Relaxed surfaces of ThP (Fm-3m)

Miller indices refer to the conventional cell with roughly a = 5.8 Å. A slab's termination, or an adsorbate's site, needn't be the most stable one. Unless it was free, the lattice is the bulk crystal's, which may come from another functional.

A (100) slab (3 P and 3 Th atoms), relaxed in r2SCAN:
6
Lattice="4.1497 0 0 0 4.1497 0 0 0 21.4886" pbc="T T F"
P 0 0 7.705
Th 2.075 2.075 7.967
Th 0 0 10.744
P 2.075 2.075 10.744
Th 2.075 2.075 13.521
P 0 0 13.784

A (100) slab with H added as an adsorbate (1 H, 6 P and 6 Th atoms), relaxed in r2SCAN with the first 8 atoms held:
13
Lattice="4.1497 4.1497 0 -4.1497 4.1497 0 0 0 21.4886" pbc="T T F"
P 0 0 6.455
P 0 4.15 6.455
Th -2.075 2.075 6.717
Th 2.075 2.075 6.717
Th 0 0 9.494
P -2.075 2.075 9.494
P 2.075 2.075 9.494
Th 0 4.15 9.494
Th -2.075 2.233 12.357
P 0.212 4.15 12.391
P 3.938 4.15 12.391
Th -2.075 6.067 12.357
H -2.075 4.15 13.613

A (100) slab with H added as an adsorbate (1 H, 6 P and 6 Th atoms), relaxed in r2SCAN with the first 8 atoms held:
13
Lattice="4.1497 4.1497 0 -4.1497 4.1497 0 0 0 21.4886" pbc="T T F"
P 0 0 6.455
P 0 4.15 6.455
Th -2.075 2.075 6.717
Th 2.075 2.075 6.717
Th 0 0 9.494
P -2.075 2.075 9.494
P 2.075 2.075 9.494
Th 0 4.15 9.494
Th -2.075 2.075 12.32
P 0 0 12.448
P 0 4.15 12.448
Th 2.075 2.075 12.52
H 2.075 2.075 14.62

A (100) slab with CO added as an adsorbate (1 C, 1 O, 6 P and 6 Th atoms), relaxed in r2SCAN with the first 8 atoms held:
14
Lattice="4.1497 4.1497 0 -4.1497 4.1497 0 0 0 21.4886" pbc="T T F"
P 0 0 6.455
P 0 4.15 6.455
Th -2.075 2.075 6.717
Th 2.075 2.075 6.717
Th 0 0 9.494
P -2.075 2.075 9.494
P 2.075 2.075 9.494
Th 0 4.15 9.494
Th -2.075 2.222 12.43
P 0.131 4.155 12.403
P 4.017 4.154 12.403
Th -2.076 6.127 12.431
C -2.074 4.023 14.133
O -2.076 5.059 14.748

A (100) slab with CO added as an adsorbate (1 C, 1 O, 6 P and 6 Th atoms), relaxed in r2SCAN with the first 8 atoms held:
14
Lattice="4.1497 4.1497 0 -4.1497 4.1497 0 0 0 21.4886" pbc="T T F"
P 0 0 6.455
P 0 4.15 6.455
Th -2.075 2.075 6.717
Th 2.075 2.075 6.717
Th 0 0 9.494
P -2.075 2.075 9.494
P 2.075 2.075 9.494
Th 0 4.15 9.494
Th 2.073 2.073 12.331
Th 2.074 6.223 12.284
P -0.001 4.149 12.522
P 4.148 4.148 12.522
C 2.052 2.055 15.025
O 2.042 2.045 16.159
